Relaxed structures from a DFT study of an O vacancy in amorphous InGaZnO4 of low density (5.24 g/cm³)

They can include metastable forms and reference structures, such as a clean host or a free molecule. Learned potentials proposed many of the starting structures, and made any amorphous part.

A periodic cell (Ga24In24O95Zn24, charge +2), relaxed in r2SCAN:
167
Lattice="13.4899 0 0 0 13.4899 0 0 0 13.4899" pbc="T T T"
O 4.671 4.736 0.144
O 11.565 8.239 0.099
O 10.021 11.23 0.232
Zn 8.114 12.147 0.582
O 2.844 2.109 0.712
O 9.342 2.791 0.662
O 7.042 10.561 0.736
In 7.594 1.627 0.849
Ga 7.488 7.264 0.798
O 5.467 0.974 0.873
O 7.942 5.533 0.965
O 0.753 9.226 1.157
In 4.557 2.981 1.41
O 2.612 6.497 1.375
O 8.829 0.137 1.502
O 3.664 10.891 1.523
In 3.866 13.145 1.461
O 10.786 4.92 1.61
Zn 0.765 6.06 1.615
Ga 12.617 8.521 1.597
Zn 2.557 8.649 1.582
O 6.552 3.319 1.707
O 0.647 4.043 1.733
Zn 10.793 0.488 1.804
Ga 10.493 11.012 2.049
Ga 10.12 3.309 2.251
Ga 7.406 9.899 2.408
In 1.676 2.456 2.53
O 7.322 8.01 2.463
O 12.912 6.99 2.617
O 11.645 9.68 2.588
O 2.413 0.502 2.717
O 11.432 2.133 2.658
In 7.342 4.867 2.891
O 9.077 10.225 2.939
O 11.184 12.439 2.913
Ga 11.505 5.866 2.988
In 3.527 5.804 3.088
O 3.461 3.616 3.178
O 5.601 6.047 3.217
O 3.726 8.045 3.209
Ga 4.289 10.819 3.312
O 8.795 3.449 3.45
O 5.882 9.901 3.423
Ga 5.64 7.986 3.461
O 4.571 12.642 3.47
Zn 10.38 8.92 3.878
O 0.524 2.137 4.202
Ga 12.285 2.783 4.195
O 10.547 7.004 4.221
Ga 3.292 0.214 4.307
O 11.982 4.622 4.294
Zn 11.604 11.732 4.624
O 3.257 10.289 4.718
O 7.639 5.437 4.895
O 4.081 1.668 5.099
Zn 8.989 3.859 5.244
O 3.599 5.464 5.157
Zn 3.39 8.441 5.23
Ga 3.714 3.503 5.303
O 10.742 10.164 5.328
O 5.494 7.934 5.377
Zn 8.93 6.723 5.545
O 11.775 1.676 5.562
O 2.191 13.171 5.643
In 0.23 0.668 5.727
In 5.675 5.733 5.675
O 12.962 12.227 5.809
Zn 2.252 11.32 5.91
In 11.79 6.153 5.953
O 5.474 3.712 6.198
O 8.355 8.467 6.183
O 9.981 5.178 6.313
O 2.287 3.659 6.478
O 2.506 7.662 6.696
Ga 10.002 9.293 6.708
Zn 4.649 1.181 6.823
O 8.921 2.783 6.815
Zn 2.019 5.668 6.792
Ga 6.621 8.316 6.84
Zn 10.508 1.546 6.93
O 0.028 5.848 6.935
O 10.932 7.786 7.189
O 6.417 0.92 7.428
O 6.486 6.554 7.425
O 1.562 10.456 7.422
Zn 13.342 11.31 7.403
O 0.567 1.34 7.621
In 6.942 2.994 7.557
Ga 1.941 2.548 7.888
Ga 9.897 4.26 7.948
Ga 1.757 8.719 7.991
O 10.322 0.157 8.183
O 3.562 1.74 8.303
O 6.241 9.432 8.262
O 9.685 10.215 8.262
Zn 10.604 11.887 8.541
O 11.093 2.9 8.578
Zn 12.93 6.45 8.653
O 8.185 4.429 8.763
O 2.597 5.571 8.756
O 10.872 5.64 8.841
O 0.158 8.274 8.774
Ga 6.95 0.176 9.011
Zn 12.959 2.129 9.018
Zn 10.247 7.465 9.029
O 12.349 11.238 8.963
In 7.986 9.835 9.32
O 1.122 3.129 9.431
O 5.911 3.311 9.444
In 6.967 6.093 9.386
O 7.632 12.015 9.445
O 3.003 8.583 9.513
Ga 3.606 6.742 9.649
O 8.183 1.366 9.729
Zn 4.934 9.146 9.721
Ga 4.605 2.046 9.763
O 8.398 7.661 9.797
In 10.267 1.257 9.979
O 5.489 0.428 10.124
O 5.313 7.145 10.07
In 12.672 9.609 10.105
Zn 11.28 4.49 10.326
In 1.484 4.868 10.444
O 13.019 5.601 10.443
O 12.257 1.163 10.568
In 7.811 3.215 10.617
O 11.035 8.366 10.692
O 9.933 3.174 11.115
O 10.015 12.812 11.143
Ga 8.273 12.226 11.158
O 7.494 5.263 11.392
O 2.808 6.406 11.352
Zn 2.119 8.343 11.396
O 5.243 10.112 11.397
O 8.442 10.312 11.382
O 3.946 2.058 11.49
Zn 8.903 6.704 11.552
O 0.268 8.58 11.594
O 10.559 5.784 11.902
In 12.344 7 12.004
O 12.099 10.766 12.047
O 1.81 10.975 12.1
In 5.455 0.593 12.216
Zn 1.822 12.794 12.184
O 1.064 0.969 12.316
Ga 12.711 1.359 12.306
O 1.605 3.852 12.262
Ga 2.418 2.252 12.425
O 6.89 2.497 12.442
In 6.799 9.368 12.507
In 10.26 9.409 12.462
Ga 11.142 12.274 12.509
O 7.263 12.961 12.475
O 3.787 12.789 12.845
O 12.327 3.072 12.898
In 3.764 10.615 12.861
In 10.438 4.076 13.025
O 8.542 8.099 12.964
Zn 0.318 10.049 12.954
In 3.956 6.625 13.144
O 3.177 8.606 13.088
In 6.646 4.483 13.165
O 11.813 0.189 13.443
Ga 0.223 4.131 13.437
O 13.421 5.91 13.355
O 5.909 7.57 13.358

A periodic cell (Ga24In24O95Zn24, charge +2), relaxed in HSE06:
167
Lattice="13.4899 0 0 0 13.4899 0 0 0 13.4899" pbc="T T T"
O 4.685 4.749 0.124
O 11.569 8.237 0.09
O 10.02 11.223 0.24
Zn 8.111 12.161 0.58
O 2.832 2.16 0.698
O 9.324 2.818 0.658
O 7.056 10.561 0.75
Ga 7.471 7.272 0.795
O 5.465 0.986 0.857
In 7.585 1.65 0.852
O 7.907 5.541 0.962
O 0.742 9.223 1.167
In 4.547 2.997 1.387
O 2.618 6.474 1.394
O 8.809 0.162 1.499
O 3.716 10.938 1.529
In 3.911 13.14 1.47
O 10.781 4.921 1.614
Zn 0.762 6.028 1.603
Ga 12.613 8.507 1.595
Zn 2.528 8.596 1.594
O 6.532 3.321 1.704
O 0.641 4.021 1.711
Zn 10.783 0.48 1.822
Ga 10.49 11.001 2.055
Ga 10.1 3.321 2.248
Ga 7.409 9.899 2.419
In 1.69 2.469 2.53
O 7.307 8.019 2.454
O 12.909 6.972 2.599
O 11.638 9.665 2.575
O 2.474 0.54 2.698
O 11.391 2.135 2.671
In 7.322 4.867 2.878
O 9.076 10.224 2.948
O 11.182 12.423 2.917
Ga 11.51 5.853 2.994
In 3.547 5.796 3.097
O 3.467 3.623 3.162
O 5.605 6.06 3.198
O 3.723 8.033 3.217
Ga 4.309 10.837 3.325
O 8.773 3.467 3.44
O 5.886 9.901 3.431
Ga 5.636 7.989 3.467
O 4.594 12.656 3.489
Zn 10.396 8.921 3.887
O 0.511 2.112 4.17
Ga 12.276 2.769 4.19
O 10.564 6.997 4.229
Ga 3.315 0.24 4.3
O 11.983 4.61 4.296
Zn 11.618 11.728 4.636
O 3.268 10.295 4.714
O 7.626 5.45 4.873
O 4.089 1.681 5.124
Zn 8.948 3.86 5.242
O 3.636 5.458 5.154
Zn 3.389 8.445 5.228
Ga 3.741 3.512 5.334
O 10.752 10.159 5.338
O 5.501 7.933 5.382
Zn 8.928 6.721 5.535
O 11.783 1.666 5.562
O 2.196 13.182 5.61
In 0.235 0.669 5.718
In 5.692 5.741 5.688
O 12.978 12.231 5.821
Zn 2.269 11.334 5.904
In 11.769 6.137 5.956
O 5.496 3.728 6.214
O 8.358 8.471 6.173
O 9.968 5.167 6.31
O 2.307 3.675 6.491
O 2.49 7.675 6.694
Ga 10 9.289 6.709
Zn 4.638 1.143 6.843
O 8.894 2.779 6.809
Zn 2 5.679 6.806
Ga 6.632 8.325 6.838
Zn 10.493 1.543 6.92
O 0.005 5.866 6.923
O 10.922 7.78 7.188
O 6.414 0.907 7.441
O 6.514 6.565 7.419
O 1.599 10.476 7.432
Zn 13.375 11.319 7.423
O 0.578 1.346 7.601
In 6.932 2.976 7.567
Ga 1.942 2.553 7.887
Ga 9.877 4.251 7.944
Ga 1.768 8.737 7.997
O 10.32 0.157 8.186
O 3.552 1.731 8.313
O 6.259 9.43 8.271
O 9.675 10.218 8.252
Zn 10.615 11.886 8.54
O 11.074 2.894 8.564
Zn 12.934 6.481 8.642
O 8.165 4.421 8.761
O 2.576 5.594 8.775
O 10.851 5.633 8.832
O 0.162 8.306 8.771
Ga 6.953 0.169 9.023
Zn 12.956 2.124 9
Zn 10.24 7.459 9.03
O 12.353 11.22 8.965
In 7.996 9.838 9.323
O 1.103 3.154 9.404
O 5.914 3.269 9.445
In 6.982 6.105 9.379
O 3.006 8.585 9.521
O 7.633 12.01 9.452
O 8.183 1.356 9.748
Ga 3.6 6.748 9.665
Zn 4.939 9.148 9.731
Ga 4.604 2.019 9.767
O 8.399 7.661 9.801
In 10.264 1.261 9.969
O 5.314 7.135 10.034
O 5.488 0.407 10.131
In 12.663 9.605 10.114
Zn 11.263 4.51 10.322
In 1.465 4.877 10.435
O 13.016 5.627 10.429
O 12.246 1.176 10.561
In 7.808 3.21 10.614
O 11.036 8.365 10.699
O 9.926 3.177 11.107
Ga 8.276 12.222 11.159
O 10.01 12.815 11.156
O 7.489 5.258 11.381
O 2.816 6.41 11.365
Zn 2.118 8.342 11.413
O 5.232 10.092 11.431
O 8.439 10.307 11.38
O 3.941 2.03 11.488
Zn 8.9 6.695 11.567
O 0.263 8.58 11.593
O 10.565 5.772 11.915
In 12.344 6.997 12.008
O 12.082 10.758 12.051
O 1.823 10.972 12.123
In 5.456 0.578 12.216
O 1.588 3.841 12.226
Zn 1.866 12.799 12.175
O 1.068 0.963 12.299
Ga 12.716 1.344 12.296
Ga 2.414 2.252 12.414
O 6.895 2.507 12.443
In 6.806 9.385 12.524
In 10.262 9.404 12.467
Ga 11.134 12.267 12.513
O 7.254 12.946 12.467
O 12.328 3.057 12.891
In 3.76 10.607 12.889
O 3.804 12.781 12.855
In 10.451 4.053 13.016
O 8.539 8.103 12.968
Zn 0.319 10.049 12.954
O 3.173 8.6 13.117
In 6.648 4.484 13.152
In 3.96 6.631 13.152
O 13.427 5.894 13.335
O 5.907 7.584 13.345
O 11.821 0.178 13.434
Ga 0.223 4.116 13.419

A periodic cell (Ga24In24O95Zn24), relaxed in r2SCAN:
167
Lattice="13.4899 0 0 0 13.4899 0 0 0 13.4899" pbc="T T T"
Ga 0.072 4.162 0.047
O 11.625 8.3 0.049
In 4.932 2.881 0.07
O 10.093 11.246 0.333
O 5.621 0.806 0.518
O 9.414 2.663 0.631
Zn 8.196 12.158 0.595
O 7.195 10.501 0.67
O 3.026 2.259 0.801
In 7.573 1.735 0.939
O 7.947 5.573 0.939
Ga 7.705 7.398 0.853
O 2.575 6.707 1.342
O 0.544 9.211 1.331
O 8.782 0.168 1.593
In 3.812 0.329 1.552
O 10.753 4.85 1.572
Zn 0.768 6.114 1.611
Ga 12.404 8.48 1.722
Zn 10.751 0.443 1.803
O 6.176 3.123 1.809
O 0.515 4.1 1.808
O 3.268 10.33 1.778
Zn 2.328 8.62 1.939
Ga 10.363 11.003 2.209
Ga 10.085 3.252 2.25
Ga 7.334 9.968 2.389
O 7.834 8.141 2.506
O 12.828 6.929 2.638
O 11.385 2.072 2.692
In 7.072 4.745 2.731
O 5.518 6.259 2.661
O 11.137 9.39 2.678
In 2.043 3.083 2.834
O 11.359 12.368 2.866
In 3.517 5.563 3.047
Ga 11.442 5.777 2.97
O 2.66 1.056 3.104
O 8.823 10.646 3.148
O 5.692 9.741 3.194
O 8.642 3.366 3.312
Ga 4.147 10.84 3.3
O 4.496 12.665 3.29
O 3.453 7.792 3.519
Ga 5.354 7.912 3.473
Zn 9.558 8.587 3.587
O 10.386 6.825 4.146
Ga 12.317 2.725 4.158
O 0.617 2.325 4.274
O 11.938 4.539 4.264
Ga 3.669 0.417 4.474
Zn 11.997 11.87 4.547
O 7.444 5.299 4.718
O 3.254 10.378 4.817
O 4.055 5.187 5.118
Zn 8.72 3.701 5.162
O 5.666 7.891 5.309
Zn 3.117 8.532 5.273
O 4.514 1.795 5.363
O 11.846 1.524 5.508
Zn 8.844 6.519 5.494
O 8.718 8.759 5.488
O 0.157 12.271 5.521
In 0.393 0.838 5.755
Ga 4.096 3.492 5.916
In 11.677 6.038 5.886
O 11.416 10.634 5.91
Zn 2.103 11.503 5.885
In 5.837 5.841 6.017
O 2.881 13.277 6.019
O 9.9 4.973 6.207
Ga 7.056 8.574 6.354
Ga 10.218 9.384 6.518
O 2.396 7.469 6.611
O 8.847 2.579 6.702
O 2.444 3.63 6.712
Zn 10.5 1.444 6.84
O 5.668 3.916 6.818
Zn 1.852 5.539 6.784
O 13.401 5.687 6.863
O 7.477 6.823 7.003
O 10.962 7.768 6.986
Zn 13.072 10.907 7.031
Zn 4.328 0.687 7.113
O 1.4 10.253 7.157
O 6.189 0.675 7.615
O 0.607 1.428 7.673
O 6.432 9.555 7.722
In 7.004 2.647 7.763
Ga 9.873 4.153 7.87
Ga 1.678 8.603 7.875
O 10.314 0.069 8.134
Ga 1.987 2.562 8.147
O 9.58 10.108 8.102
Zn 10.571 11.756 8.344
O 11.043 2.786 8.465
O 3.523 1.658 8.599
Zn 13.009 6.316 8.621
O 5.204 6.68 8.61
O 8.181 4.311 8.69
O 10.884 5.569 8.711
O 0.134 8.182 8.749
O 2.188 5.588 8.75
O 12.341 11.135 8.786
Zn 10.418 7.489 8.852
Zn 5.071 8.804 8.929
Zn 12.907 2.191 9.037
In 7.2 6.185 9.043
Ga 6.852 0.043 9.189
O 3.099 8.489 9.239
In 7.907 9.722 9.31
Ga 3.553 6.58 9.354
O 7.653 11.943 9.507
O 8.1 1.396 9.636
O 1.083 3.086 9.647
O 5.913 3.117 9.632
O 8.627 7.629 9.575
In 10.211 1.214 9.901
Ga 4.615 1.919 10.051
In 12.689 9.624 10.066
Zn 11.174 4.568 10.329
O 5.402 0.246 10.36
O 12.974 5.569 10.444
O 6.283 8.895 10.4
O 12.189 1.244 10.577
In 1.447 4.879 10.61
O 11.101 8.317 10.64
In 7.758 3.272 10.682
O 9.869 3.194 11.066
O 7.535 5.498 11.066
Zn 2.199 8.365 11.093
Ga 8.467 12.122 11.145
O 10.14 12.843 11.134
O 2.987 6.379 11.152
Zn 8.998 6.88 11.364
O 8.606 10.286 11.378
O 0.351 8.564 11.507
O 3.877 2.191 11.712
O 10.534 5.802 11.881
In 12.352 7.019 11.959
O 12.059 10.731 12.007
O 5.197 10.963 12.22
Ga 12.555 1.447 12.331
O 1.552 11.024 12.314
In 5.436 13.01 12.304
O 1.536 3.892 12.436
In 6.644 9.428 12.357
O 7.54 13 12.431
O 0.9 1.045 12.496
In 10.252 9.435 12.458
Zn 1.499 12.811 12.506
Ga 2.272 2.252 12.577
O 6.91 3.086 12.626
Ga 11.176 12.254 12.554
O 3.258 8.675 12.665
O 12.194 3.159 12.886
In 6.609 5.258 12.861
O 8.614 8.092 12.888
In 10.273 4.122 13.015
Zn 0.181 9.853 13.021
In 3.842 6.793 13.146
O 4.647 4.92 13.238
In 3.423 10.648 13.221
O 13.42 5.958 13.338
O 3.39 12.855 13.264
O 6.044 7.504 13.353
O 11.789 0.202 13.473

A periodic cell (Ga24In24O95Zn24), relaxed in HSE06:
167
Lattice="13.4899 0 0 0 13.4899 0 0 0 13.4899" pbc="T T T"
Ga 0.075 4.151 0.029
O 11.62 8.303 0.045
In 4.934 2.897 0.053
O 10.095 11.249 0.347
O 5.623 0.823 0.504
O 9.384 2.691 0.615
Zn 8.195 12.166 0.602
O 7.208 10.496 0.683
O 3.039 2.269 0.786
Ga 7.701 7.41 0.838
In 7.563 1.749 0.943
O 7.919 5.587 0.933
O 2.575 6.711 1.336
O 0.525 9.224 1.335
O 8.773 0.192 1.588
In 3.83 0.354 1.551
O 10.739 4.847 1.578
Zn 0.767 6.099 1.591
Ga 12.396 8.479 1.717
Zn 10.753 0.429 1.818
O 6.172 3.134 1.791
O 0.532 4.086 1.782
O 3.265 10.32 1.778
Zn 2.309 8.622 1.935
Ga 10.061 3.252 2.234
Ga 10.353 10.994 2.219
Ga 7.332 9.961 2.399
O 7.857 8.147 2.486
O 12.826 6.923 2.614
O 11.357 2.078 2.691
In 7.069 4.748 2.706
O 5.509 6.259 2.674
O 11.126 9.382 2.674
In 2.037 3.089 2.841
O 11.355 12.35 2.878
In 3.513 5.554 3.041
Ga 11.45 5.77 2.964
O 2.722 1.097 3.112
O 5.68 9.729 3.183
O 8.811 10.656 3.154
O 8.622 3.354 3.295
Ga 4.142 10.842 3.292
O 4.498 12.664 3.268
O 3.432 7.771 3.526
Ga 5.321 7.911 3.48
Zn 9.556 8.567 3.583
Ga 12.302 2.728 4.141
O 0.594 2.29 4.246
O 10.41 6.816 4.153
O 11.955 4.542 4.258
Ga 3.712 0.422 4.478
Zn 12.013 11.835 4.549
O 7.48 5.303 4.677
O 3.229 10.368 4.788
Zn 8.718 3.69 5.145
O 4.096 5.157 5.085
O 5.69 7.871 5.295
Zn 3.049 8.531 5.255
O 4.536 1.799 5.384
O 11.815 1.548 5.503
Zn 8.863 6.516 5.508
O 8.722 8.738 5.498
O 0.161 12.287 5.525
In 0.324 0.846 5.745
Ga 4.113 3.493 5.928
In 5.876 5.816 5.934
In 11.675 6.027 5.88
O 11.43 10.61 5.92
Zn 2.129 11.506 5.9
O 2.982 13.228 6.015
O 9.91 4.955 6.204
Ga 7.056 8.553 6.36
Ga 10.22 9.373 6.522
O 2.365 7.479 6.616
O 8.817 2.574 6.69
O 2.463 3.641 6.717
Zn 10.461 1.441 6.839
O 5.683 3.939 6.824
Zn 1.829 5.543 6.814
O 13.379 5.688 6.87
O 7.453 6.793 6.998
O 10.946 7.749 6.983
Zn 13.087 10.902 7.047
Zn 4.357 0.658 7.127
O 1.414 10.256 7.164
O 6.215 0.681 7.638
O 0.622 1.419 7.645
O 6.444 9.54 7.721
In 6.997 2.654 7.762
Ga 9.873 4.15 7.872
Ga 1.681 8.61 7.895
O 10.326 0.068 8.142
Ga 1.998 2.551 8.129
O 9.575 10.105 8.096
Zn 10.576 11.75 8.339
O 11.032 2.781 8.454
O 3.53 1.652 8.597
Zn 12.99 6.34 8.62
O 8.183 4.299 8.691
O 10.864 5.569 8.714
O 5.219 6.715 8.742
O 0.123 8.201 8.748
O 2.205 5.6 8.767
O 12.342 11.123 8.797
Zn 10.384 7.485 8.851
Zn 12.912 2.172 9.018
In 7.2 6.162 9.035
Zn 5.084 8.809 8.961
Ga 6.869 0.054 9.212
O 3.087 8.495 9.255
In 7.908 9.741 9.31
Ga 3.547 6.596 9.402
O 7.675 11.956 9.513
O 1.074 3.103 9.6
O 5.931 3.091 9.629
O 8.593 7.629 9.571
O 8.119 1.391 9.673
In 10.22 1.215 9.9
Ga 4.62 1.91 10.049
In 12.667 9.616 10.072
Zn 11.165 4.587 10.334
O 5.408 0.241 10.373
O 12.971 5.584 10.441
O 6.289 9.008 10.418
O 12.187 1.257 10.575
In 1.429 4.875 10.589
O 11.093 8.311 10.643
In 7.765 3.266 10.686
O 9.87 3.204 11.065
O 7.54 5.488 11.061
Zn 2.186 8.377 11.116
O 2.947 6.381 11.177
Ga 8.48 12.125 11.153
O 10.139 12.866 11.16
Zn 8.993 6.88 11.363
O 8.633 10.295 11.381
O 0.33 8.572 11.507
O 3.878 2.203 11.701
O 10.535 5.8 11.895
In 12.345 7.021 11.964
O 12.042 10.731 12.011
Ga 12.565 1.434 12.326
O 1.564 11.024 12.328
O 5.194 10.975 12.278
In 5.437 13.009 12.311
O 1.517 3.876 12.399
In 6.649 9.454 12.374
O 7.53 12.977 12.432
O 0.912 1.045 12.476
In 10.253 9.436 12.462
Zn 1.533 12.816 12.507
Ga 2.278 2.254 12.572
O 6.9 3.1 12.616
Ga 11.17 12.252 12.566
O 3.268 8.676 12.671
In 6.614 5.263 12.846
O 12.196 3.14 12.895
O 8.621 8.097 12.881
In 10.294 4.111 13.007
Zn 0.174 9.867 13.019
In 3.836 6.795 13.146
O 4.66 4.936 13.218
In 3.419 10.645 13.235
O 13.403 5.942 13.327
O 6.051 7.516 13.337
O 3.399 12.86 13.288
O 11.81 0.191 13.473

A periodic cell (Ga24In24O95Zn24), relaxed in r2SCAN:
167
Lattice="13.4899 0 0 0 13.4899 0 0 0 13.4899" pbc="T T T"
O 11.653 8.308 0.035
In 4.925 2.822 0.11
Ga 0.113 4.145 0.073
O 10.107 11.231 0.299
O 5.614 0.759 0.518
Zn 8.238 12.176 0.526
O 9.433 2.672 0.639
O 7.185 10.562 0.63
O 3.01 2.167 0.826
In 7.602 1.708 0.881
O 7.966 5.584 0.939
Ga 7.621 7.387 0.852
O 0.582 9.105 1.306
In 3.816 0.196 1.533
O 2.601 6.58 1.486
O 8.814 0.157 1.561
O 10.848 4.826 1.638
Zn 0.733 6.131 1.639
O 6.267 3.131 1.746
Ga 12.415 8.435 1.735
Zn 10.773 0.441 1.819
O 0.665 4.096 1.808
O 3.255 10.441 1.797
Zn 2.397 8.655 1.908
Ga 10.43 10.984 2.151
Ga 10.13 3.243 2.258
Ga 7.316 10.09 2.355
O 7.518 8.187 2.496
O 11.425 2.058 2.715
In 1.845 2.689 2.726
O 12.796 6.888 2.659
O 11.217 9.414 2.69
In 7.168 4.708 2.758
O 5.614 6.206 2.756
O 11.365 12.359 2.864
O 2.436 0.703 3.005
Ga 11.378 5.793 3.138
O 8.893 10.555 3.077
In 3.61 5.819 3.205
O 8.691 3.301 3.334
O 5.748 9.906 3.258
Ga 4.162 10.871 3.334
O 4.553 12.69 3.308
O 3.677 7.992 3.417
Ga 5.656 7.988 3.374
O 3.365 3.796 3.595
Zn 9.545 8.648 3.604
O 10.114 6.852 3.947
Ga 12.258 2.714 4.248
O 0.552 2.247 4.315
Ga 3.546 0.346 4.43
O 11.988 4.55 4.396
Zn 11.954 11.773 4.54
O 7.585 5.337 4.718
O 3.321 10.432 4.882
Zn 8.779 3.734 5.167
O 4.371 1.725 5.291
O 3.938 5.62 5.336
O 5.704 7.961 5.264
Zn 3.515 8.558 5.297
Ga 3.944 3.544 5.436
O 8.679 8.9 5.486
O 0.097 12.203 5.517
O 11.796 1.482 5.557
Zn 9.119 6.583 5.663
In 0.366 0.747 5.777
In 5.953 5.842 5.918
O 11.428 10.561 5.937
Zn 2.077 11.486 5.88
O 2.694 13.32 5.989
O 10.01 4.889 6.229
O 5.589 3.853 6.401
Ga 7.073 8.604 6.359
In 11.965 5.695 6.461
Ga 10.192 9.362 6.549
O 2.512 7.694 6.644
O 8.764 2.587 6.729
O 2.521 3.762 6.665
Zn 2.538 5.731 6.773
Zn 10.427 1.434 6.86
O 10.692 7.624 6.925
Zn 4.233 0.772 7.049
O 7.478 6.848 7.022
Zn 13.053 10.946 7.075
O 1.431 10.452 7.334
O 6.114 0.698 7.582
O 0.571 1.56 7.612
In 6.806 2.705 7.618
O 6.41 9.553 7.74
Ga 9.706 4.083 7.887
Ga 1.756 8.781 7.918
Ga 1.988 2.66 8.043
O 10.262 0.066 8.161
O 9.594 10.093 8.151
Zn 10.534 11.763 8.389
O 10.988 2.781 8.463
Zn 13.428 6.36 8.526
O 3.429 1.645 8.586
O 7.977 4.303 8.623
O 2.027 5.817 8.723
O 5.124 6.683 8.681
O 0.157 8.273 8.652
O 10.589 5.507 8.775
O 12.314 11.168 8.825
Zn 10.374 7.441 8.862
Zn 5.061 8.829 8.949
Zn 12.894 2.251 9.013
Ga 6.83 0.069 9.141
In 7.153 6.235 9.071
In 7.894 9.727 9.319
Ga 3.485 6.671 9.446
O 3.094 8.577 9.361
O 1.087 3.206 9.546
O 7.625 11.954 9.477
O 5.82 3.088 9.551
O 8.59 7.645 9.637
O 8.08 1.359 9.696
In 10.197 1.241 9.915
Ga 4.55 1.876 10.019
In 12.67 9.619 10.049
O 5.364 0.215 10.313
Zn 11.152 4.58 10.312
O 12.962 5.617 10.346
O 6.271 8.886 10.415
O 12.193 1.313 10.569
In 7.694 3.253 10.611
O 11.094 8.305 10.631
In 1.408 4.888 10.665
O 9.829 3.216 11.073
O 7.512 5.475 11.079
Ga 8.464 12.153 11.097
O 10.152 12.843 11.117
O 2.935 6.367 11.209
Zn 2.202 8.427 11.216
Zn 8.976 6.848 11.397
O 8.605 10.311 11.375
O 0.331 8.538 11.473
O 3.886 2.132 11.724
O 10.547 5.812 11.917
In 12.356 7 11.947
O 12.075 10.721 11.998
O 5.185 10.931 12.198
Ga 12.561 1.442 12.327
O 1.569 10.941 12.292
In 5.43 12.997 12.258
O 1.534 3.799 12.424
In 6.668 9.429 12.352
In 10.252 9.416 12.43
Zn 1.485 12.735 12.447
O 7.534 13.022 12.392
O 0.898 0.976 12.473
Ga 11.188 12.245 12.529
Ga 2.283 2.164 12.578
O 6.885 3.02 12.575
O 12.221 3.145 12.938
In 6.627 5.159 12.89
O 8.577 8.109 12.921
O 3.143 8.605 12.894
In 10.298 4.125 13.035
Zn 0.16 9.801 13.023
O 4.644 4.859 13.239
In 3.845 6.725 13.223
In 3.44 10.636 13.233
O 3.382 12.837 13.19
O 0.026 5.94 13.289
O 5.987 7.475 13.341
O 11.791 0.192 13.459
